Relaxed structures from a DFT study of As on Ga's site at the Ga core of the 90° Shockley partial in GaAs (F-43m)

They can include metastable forms and reference structures, such as a clean host or a free molecule. Learned potentials proposed many of the starting structures, and made any amorphous part.

The defect in the dipole's cell (As289Ga287, charge +1, net moment 1 μB), relaxed in r2SCAN:
576
Lattice="19.6274 -19.6999 0.0151 21.968 19.6999 -0.0305 0 0 16.0337" pbc="T T T"
As 20.422 -16.825 0.017
Ga 22.698 -15.983 0.031
As 15.674 -13.535 0.019
As 22.615 -13.534 0.011
Ga 17.99 -12.71 0.02
As 10.982 -10.26 0.027
As 17.965 -10.249 0.013
Ga 20.282 -9.431 0.01
As 20.321 -6.974 0.007
Ga 22.64 -6.156 0.001
Ga 29.485 -6.226 0.011
Ga 8.595 -6.13 0.018
Ga 15.704 -6.142 0.003
As 29.519 -3.787 -0.005
As 36.209 -3.763 0.007
As 8.508 -3.66 0.019
As 15.835 -3.685 -0.003
As 22.761 -3.696 -0.003
Ga 3.814 -2.869 0.021
Ga 18.196 -2.867 0
As 18.532 -0.422 0
Ga 1.125 0.42 0.012
As 35.438 2.815 0.014
As 7.636 2.905 0.009
As 21.146 2.871 -0.006
As 14.368 3.002 0.002
Ga 23.48 3.704 -0.011
Ga 37.74 3.703 0.001
Ga 16.654 3.76 0.002
As 30.604 6.096 0.027
As 16.716 6.192 0.005
As 23.587 6.16 -0.005
Ga 32.941 6.945 0.008
Ga 19.012 6.999 -0.003
Ga 25.919 6.969 -0.001
As 12.138 9.421 -0.015
As 19.026 9.445 0.001
As 25.951 9.434 -0.002
Ga 14.435 10.222 0.023
Ga 21.325 10.268 -0.007
Ga 28.276 10.251 0.01
As 21.284 12.723 -0.009
As 28.248 12.721 -0.003
Ga 16.678 13.497 -0.002
Ga 23.587 13.543 -0.01
As 23.48 16.001 -0.02
Ga 18.836 16.808 -0.011
As 3.491 -0.411 0.056
Ga 7.913 0.449 0.052
Ga 30.595 3.606 0.073
As 14.4 12.656 0.061
Ga 31.806 -3.011 0.162
Ga 13.9 0.621 0.276
As 32.287 -0.657 0.565
Ga 11.665 0.622 1.332
Ga 12.179 -6.062 1.949
As 12.249 -3.575 1.864
As 28.748 -0.482 1.944
As 34.679 -0.524 1.906
Ga 24.328 0.421 1.927
As 10.978 2.935 1.915
As 16.976 -16.821 2.023
Ga 19.271 -15.986 2.025
As 19.166 -13.533 2.018
As 26.048 -13.499 1.994
Ga 14.466 -12.75 2.025
Ga 21.466 -12.709 2.016
As 14.465 -10.264 2.015
As 21.435 -10.258 2.01
As 28.31 -10.25 1.988
Ga 30.622 -9.496 2
Ga 9.816 -9.397 2.031
Ga 16.797 -9.433 2.019
Ga 23.738 -9.439 2.005
As 30.611 -7.074 2
As 16.839 -6.964 2.022
As 23.765 -6.989 2.003
As 9.828 -6.899 2.019
Ga 19.176 -6.151 2.013
Ga 26.068 -6.179 1.997
As 5.026 -3.674 2.03
As 19.305 -3.691 2.017
As 26.156 -3.726 1.993
Ga 21.645 -2.861 2
Ga 28.459 -2.939 1.997
Ga 35.106 -2.922 2.022
Ga 14.694 -2.808 1.981
As 21.969 -0.413 1.982
Ga 17.508 0.418 2.031
Ga 39.291 0.424 1.982
As 4.23 2.876 2.006
As 17.723 2.873 2.005
As 24.64 2.868 1.983
Ga 34.166 3.55 2.025
Ga 20.029 3.703 2.001
Ga 27.017 3.659 1.99
Ga 6.473 3.768 1.99
Ga 13.223 3.834 1.977
As 27.092 6.132 1.996
As 34.102 6.061 2.005
As 13.279 6.248 2.005
As 20.133 6.158 2.001
Ga 29.441 6.933 2.036
Ga 8.704 7.026 1.956
Ga 15.585 6.998 2.01
Ga 22.442 6.988 2
As 15.585 9.43 2.021
As 22.475 9.446 2
As 29.464 9.425 2.013
Ga 17.875 10.255 2.005
Ga 24.79 10.267 2
As 17.832 12.7 2.004
As 24.762 12.73 1.997
Ga 20.118 13.53 1.997
Ga 27.078 13.561 2.004
As 20.008 15.981 1.986
Ga 22.286 16.817 1.984
As 21.989 19.275 1.979
Ga 32.891 -6.259 2.101
Ga 7.341 -2.801 2.067
As 15.216 -0.398 2.062
Ga 4.65 0.433 2.064
As 31.715 2.745 2.116
As 32.86 -3.833 2.185
As 7.033 -0.341 2.183
Ga 31.02 0.359 2.361
As 11.763 -0.368 3.643
Ga 11.186 -2.756 3.917
Ga 27.632 0.396 3.904
Ga 35.828 0.402 3.886
Ga 9.856 3.816 3.938
As 9.853 6.241 3.944
As 20.433 -16.823 4.027
Ga 22.715 -15.987 4.027
As 15.681 -13.538 4.023
As 22.615 -13.539 4.018
Ga 17.997 -12.712 4.02
Ga 24.903 -12.714 4.012
As 10.98 -10.264 4.029
As 17.971 -10.254 4.017
As 24.866 -10.273 4.009
Ga 27.161 -9.471 3.997
Ga 13.302 -9.392 4.01
Ga 20.287 -9.435 4.014
As 20.325 -6.98 4.012
As 27.16 -7.042 4.001
As 13.323 -6.9 3.989
Ga 29.469 -6.327 4.001
Ga 22.64 -6.159 4.008
Ga 15.68 -6.11 4.023
Ga 8.669 -6.01 4.029
As 29.466 -3.916 3.984
As 36.241 -3.75 4.02
As 22.756 -3.704 4.003
As 15.778 -3.643 4.032
As 8.698 -3.496 4.032
Ga 3.782 -2.882 4.021
Ga 25.071 -2.881 3.995
Ga 18.163 -2.847 4.018
As 3.455 -0.423 4.014
As 25.333 -0.428 3.975
As 38.19 -0.426 3.979
Ga 1.133 0.424 4.001
Ga 14.063 0.403 4.048
Ga 20.872 0.422 4.019
As 28.151 2.819 4.017
As 35.437 2.846 4.018
As 14.293 2.874 3.958
As 21.158 2.872 4.001
As 7.577 2.997 3.997
Ga 16.591 3.693 4.001
Ga 23.493 3.701 3.991
Ga 37.751 3.703 3.993
As 16.688 6.145 4.01
As 23.599 6.163 3.997
Ga 32.941 6.937 4.01
Ga 12.145 7.03 4.005
Ga 18.989 6.969 4.004
Ga 25.931 6.982 3.997
As 19.014 9.42 4.004
As 12.135 9.452 4.007
As 25.971 9.454 3.999
Ga 14.444 10.215 4.03
Ga 21.312 10.253 4.004
Ga 28.302 10.292 4.008
As 21.273 12.707 4.001
As 28.306 12.78 4
Ga 16.692 13.505 4.015
Ga 23.573 13.529 3.999
As 23.458 15.984 3.991
Ga 18.866 16.82 3.995
As 18.521 -0.405 4.075
Ga 30.582 3.588 4.111
As 30.6 6.083 4.065
As 14.424 12.642 4.061
Ga 31.682 -3.038 4.196
Ga 8.076 0.61 4.291
As 31.176 -0.636 4.707
Ga 10.314 0.607 5.324
As 28.872 -0.622 5.744
As 34.831 -0.465 5.923
As 10.95 2.925 5.907
As 16.964 -16.823 6.033
Ga 19.264 -15.989 6.029
As 19.161 -13.535 6.028
As 26.048 -13.501 6.027
Ga 14.505 -12.702 6.024
Ga 21.463 -12.713 6.022
As 21.431 -10.261 6.021
As 28.313 -10.253 5.999
As 14.483 -10.232 6.011
Ga 30.616 -9.472 6.025
Ga 9.816 -9.399 6.032
Ga 16.813 -9.422 6.018
Ga 23.735 -9.447 6.015
As 16.852 -6.962 6.012
As 23.759 -6.998 6.015
As 30.61 -7.046 6.029
As 9.827 -6.902 6.03
Ga 26.063 -6.201 6.008
Ga 12.173 -6.057 6.011
Ga 19.185 -6.15 6.015
As 26.134 -3.757 6.004
As 4.998 -3.706 6.015
As 19.313 -3.695 6.01
As 12.229 -3.566 6.006
Ga 28.436 -3.022 5.969
Ga 21.65 -2.866 6.007
Ga 35.093 -2.927 6.011
Ga 7.299 -2.821 6.012
As 21.973 -0.418 6.017
Ga 24.291 0.436 5.994
Ga 39.312 0.426 5.973
As 4.227 2.883 6.017
As 17.701 2.869 6.01
As 24.621 2.88 6.004
Ga 13.242 3.724 5.968
Ga 20.021 3.692 6.002
Ga 26.982 3.694 5.992
Ga 34.247 3.686 6.036
Ga 6.485 3.765 6.011
As 13.265 6.169 5.989
As 20.127 6.15 6.007
As 27.08 6.156 6.009
As 34.155 6.152 6.016
Ga 8.71 7.015 5.96
Ga 15.564 6.971 6.013
Ga 22.44 6.976 6.002
Ga 29.426 6.961 6.04
As 15.578 9.41 6.03
As 22.471 9.434 6.006
As 29.458 9.443 6.02
Ga 17.873 10.232 6.009
Ga 24.786 10.251 6.004
As 17.841 12.675 6.007
As 24.751 12.712 6.001
Ga 20.121 13.528 6.007
Ga 27.064 13.536 5.997
As 20.016 15.982 6.002
Ga 22.295 16.821 6
As 22.023 19.283 5.992
Ga 32.906 -6.274 6.078
As 32.876 -3.844 6.14
Ga 14.643 -2.782 6.057
As 6.745 -0.408 6.103
Ga 4.468 0.425 6.052
Ga 17.331 0.426 6.071
As 31.919 2.814 6.132
As 14.935 -0.333 6.196
Ga 32.585 0.428 6.401
As 10.205 -0.391 7.636
Ga 10.823 -2.784 7.916
As 25.496 -0.423 7.928
Ga 27.892 0.412 7.868
Ga 35.932 0.382 7.904
Ga 9.881 3.795 7.913
As 20.423 -16.822 8.038
Ga 22.699 -15.979 8.016
As 15.676 -13.53 8.033
As 22.619 -13.529 8.028
Ga 17.993 -12.706 8.031
Ga 24.906 -12.692 8.023
As 10.98 -10.254 8.039
As 17.966 -10.246 8.028
As 24.884 -10.248 8.023
Ga 13.311 -9.418 8.019
Ga 20.284 -9.429 8.023
Ga 27.184 -9.438 8.005
As 20.322 -6.972 8.023
As 27.204 -6.993 8.013
As 13.353 -6.94 7.994
Ga 22.641 -6.153 8.017
Ga 29.51 -6.2 8.026
Ga 8.594 -6.126 8.036
Ga 15.702 -6.141 8.02
As 36.23 -3.788 8.005
As 8.508 -3.659 8.03
As 15.83 -3.684 8.012
As 22.763 -3.694 8.013
As 29.567 -3.745 8.014
Ga 3.81 -2.877 8.031
Ga 18.191 -2.866 8.018
Ga 25.084 -2.864 8
As 18.523 -0.421 8.023
As 38.238 -0.435 7.984
Ga 20.848 0.424 8.003
As 35.447 2.823 8.028
As 7.643 2.885 7.986
As 21.143 2.872 8.012
As 28.189 2.852 7.971
As 14.368 3.003 8.005
Ga 23.477 3.706 8.006
Ga 37.753 3.71 8.015
Ga 16.653 3.759 8.014
As 30.604 6.099 8.039
As 9.848 6.218 7.957
As 16.715 6.191 8.018
As 23.585 6.162 8.012
Ga 12.149 6.993 7.987
Ga 19.011 6.997 8.013
Ga 25.917 6.97 8.015
Ga 32.939 6.953 8.018
As 12.139 9.418 7.998
As 19.025 9.443 8.018
As 25.949 9.434 8.014
Ga 14.436 10.215 8.035
Ga 21.325 10.263 8.012
Ga 28.275 10.252 8.025
As 21.283 12.717 8.013
As 28.248 12.721 8.01
Ga 16.692 13.473 8.007
Ga 23.585 13.537 8.008
As 23.477 15.993 8.006
Ga 18.852 16.801 8.004
As 3.457 -0.422 8.091
Ga 1.116 0.423 8.06
Ga 7.936 0.424 8.055
Ga 30.596 3.609 8.081
As 14.407 12.649 8.072
Ga 31.881 -3.016 8.202
Ga 13.915 0.622 8.283
As 32.44 -0.626 8.696
Ga 11.658 0.637 9.283
As 34.713 -0.613 9.778
As 12.245 -3.566 9.872
As 28.774 -0.476 9.934
Ga 24.327 0.424 9.942
As 10.989 2.942 9.891
Ga 6.469 3.723 9.94
As 16.976 -16.817 10.042
Ga 19.272 -15.979 10.04
As 19.162 -13.528 10.034
As 26.055 -13.533 10.023
Ga 14.466 -12.748 10.038
Ga 21.461 -12.703 10.025
As 14.464 -10.263 10.029
As 21.435 -10.253 10.025
As 28.307 -10.265 10.006
Ga 30.618 -9.509 10.013
Ga 9.818 -9.401 10.047
Ga 16.797 -9.433 10.034
Ga 23.739 -9.434 10.023
As 30.606 -7.085 10.017
As 16.839 -6.964 10.037
As 23.769 -6.984 10.02
As 9.833 -6.904 10.031
Ga 19.176 -6.151 10.029
Ga 26.074 -6.175 10.012
Ga 12.181 -6.057 9.967
As 5.026 -3.668 10.048
As 19.304 -3.691 10.032
As 26.165 -3.72 10.004
Ga 35.106 -3.031 10.026
Ga 21.643 -2.859 10.014
Ga 28.471 -2.933 10.011
Ga 14.693 -2.816 9.999
As 21.968 -0.411 9.999
Ga 39.261 0.428 10.01
As 4.207 2.897 10.021
As 17.72 2.873 10.021
As 24.639 2.87 9.998
Ga 34.153 3.565 10.027
Ga 20.027 3.704 10.02
Ga 27.016 3.661 10.005
Ga 13.235 3.838 9.981
As 27.091 6.133 10.012
As 34.099 6.07 10.015
As 13.278 6.248 10.014
As 20.131 6.159 10.019
Ga 29.44 6.936 10.05
Ga 8.707 7.008 9.958
Ga 15.587 6.995 10.023
Ga 22.442 6.987 10.018
As 15.585 9.426 10.036
As 22.476 9.446 10.019
As 29.464 9.427 10.028
Ga 17.876 10.249 10.025
Ga 24.792 10.267 10.018
As 17.831 12.694 10.026
As 24.764 12.731 10.016
Ga 20.117 13.525 10.017
Ga 27.083 13.558 10.018
As 20.003 15.977 10.012
Ga 22.28 16.815 10.006
As 21.954 19.272 10.011
Ga 32.893 -6.304 10.119
Ga 7.362 -2.85 10.095
As 15.201 -0.403 10.086
Ga 17.499 0.419 10.057
Ga 4.548 0.464 10.094
As 31.705 2.765 10.135
As 32.855 -3.878 10.228
As 6.949 -0.353 10.189
Ga 31.028 0.381 10.411
As 11.714 -0.368 11.64
Ga 11.199 -2.774 11.94
Ga 27.649 0.392 11.909
Ga 35.678 0.403 11.944
Ga 9.899 3.788 11.909
As 20.426 -16.819 12.044
Ga 22.699 -15.963 12.042
As 15.67 -13.544 12.039
As 22.605 -13.525 12.034
Ga 17.988 -12.717 12.037
Ga 24.899 -12.722 12.024
As 10.982 -10.267 12.045
As 17.966 -10.258 12.033
As 24.866 -10.28 12.024
Ga 27.16 -9.479 12.012
Ga 13.303 -9.396 12.026
Ga 20.283 -9.438 12.029
As 20.324 -6.983 12.027
As 27.157 -7.049 12.016
As 13.327 -6.903 12.003
Ga 29.466 -6.336 12.019
Ga 22.638 -6.157 12.021
Ga 15.684 -6.114 12.041
Ga 8.675 -6.045 12.045
As 29.456 -3.924 12
As 22.757 -3.702 12.014
As 15.782 -3.645 12.049
As 8.721 -3.52 12.045
Ga 3.78 -2.886 12.041
Ga 25.071 -2.879 12.004
Ga 18.166 -2.849 12.035
As 3.409 -0.43 12.04
As 25.344 -0.426 11.981
As 38.07 -0.431 11.954
Ga 1.088 0.426 12.028
Ga 20.874 0.422 12.037
As 28.151 2.82 12.031
As 14.29 2.877 11.972
As 21.158 2.873 12.018
As 35.41 2.851 12.021
As 7.583 2.991 12.027
Ga 16.596 3.693 12.02
Ga 23.494 3.701 12.009
Ga 37.742 3.696 12.006
As 16.686 6.146 12.027
As 9.841 6.216 11.96
As 23.6 6.163 12.015
Ga 32.94 6.935 12.029
Ga 12.142 7.012 12.016
Ga 18.989 6.97 12.023
Ga 25.932 6.98 12.015
As 12.126 9.436 12.022
As 19.013 9.421 12.026
As 25.972 9.453 12.017
Ga 14.44 10.194 12.049
Ga 21.313 10.253 12.023
Ga 28.303 10.286 12.026
As 21.272 12.708 12.022
As 28.306 12.777 12.017
Ga 16.683 13.491 12.038
Ga 23.573 13.529 12.017
As 23.454 15.984 12.011
Ga 18.841 16.817 12.009
As 36.222 -3.76 12.06
As 18.521 -0.406 12.095
Ga 14.05 0.411 12.066
Ga 30.572 3.607 12.132
As 30.596 6.095 12.08
As 14.418 12.619 12.086
Ga 31.67 -3.049 12.226
As 8.095 0.593 12.226
As 31.145 -0.644 12.702
Ga 10.658 0.624 13.552
As 28.856 -0.636 13.762
As 10.947 2.99 13.944
As 16.949 -16.825 14.046
Ga 19.254 -15.992 14.048
As 19.151 -13.538 14.046
As 26.05 -13.515 14.033
Ga 14.502 -12.707 14.044
Ga 21.452 -12.714 14.045
As 21.424 -10.263 14.038
As 28.308 -10.266 14.015
As 14.482 -10.237 14.028
Ga 30.611 -9.484 14.042
Ga 16.812 -9.426 14.037
Ga 23.728 -9.448 14.027
As 30.599 -7.06 14.047
As 16.854 -6.966 14.03
As 23.751 -7 14.027
Ga 19.187 -6.152 14.031
Ga 26.056 -6.208 14.022
Ga 12.179 -6.072 14.028
As 26.118 -3.763 14.016
As 5.012 -3.685 14.035
As 19.317 -3.698 14.025
As 12.242 -3.577 14.023
Ga 28.418 -3.038 13.987
Ga 7.337 -2.852 14.007
Ga 21.654 -2.866 14.022
Ga 35.058 -2.922 14.049
As 34.75 -0.464 13.995
As 21.984 -0.42 14.03
Ga 24.305 0.433 14.007
Ga 39.223 0.417 13.979
Ga 4.443 0.463 14.033
As 4.208 2.905 14.032
As 17.701 2.87 14.03
As 24.624 2.878 14.02
Ga 13.282 3.741 13.994
Ga 20.023 3.693 14.02
Ga 26.984 3.689 14.012
As 34.152 6.146 14.033
As 13.264 6.179 14.011
As 20.129 6.152 14.025
As 27.081 6.152 14.026
Ga 8.712 7.002 13.984
Ga 15.569 6.973 14.034
Ga 22.443 6.978 14.02
As 22.476 9.438 14.023
As 29.459 9.442 14.038
Ga 17.871 10.236 14.03
Ga 24.792 10.257 14.022
As 17.833 12.682 14.035
As 24.76 12.722 14.018
Ga 20.113 13.534 14.023
Ga 27.077 13.544 14.017
As 20.001 15.99 14.017
Ga 22.281 16.825 14.014
As 21.961 19.284 13.999
Ga 9.819 -9.41 14.051
As 9.832 -6.912 14.051
Ga 32.895 -6.286 14.097
Ga 14.655 -2.782 14.075
As 6.766 -0.374 14.052
Ga 17.33 0.427 14.089
As 31.899 2.827 14.141
Ga 34.23 3.679 14.064
Ga 6.47 3.75 14.088
Ga 29.426 6.961 14.062
As 15.577 9.41 14.053
As 32.851 -3.862 14.166
As 14.924 -0.329 14.213
Ga 32.47 0.429 14.425
As 10.186 -0.421 15.71
Ga 10.837 -2.832 15.936
As 25.499 -0.427 15.947
Ga 27.897 0.404 15.897
Ga 24.898 -12.691 16.036
As 24.874 -10.252 16.029
Ga 13.313 -9.424 16.037
Ga 27.174 -9.45 16.02
As 27.184 -7.011 16.027
As 13.356 -6.947 16.013
Ga 25.082 -2.868 16.02
As 38.199 -0.433 16.012
Ga 20.857 0.422 16.015
Ga 35.87 0.356 16.015
As 28.189 2.846 15.991
Ga 9.877 3.806 15.99
As 9.848 6.226 15.987
Ga 12.151 6.997 16.017
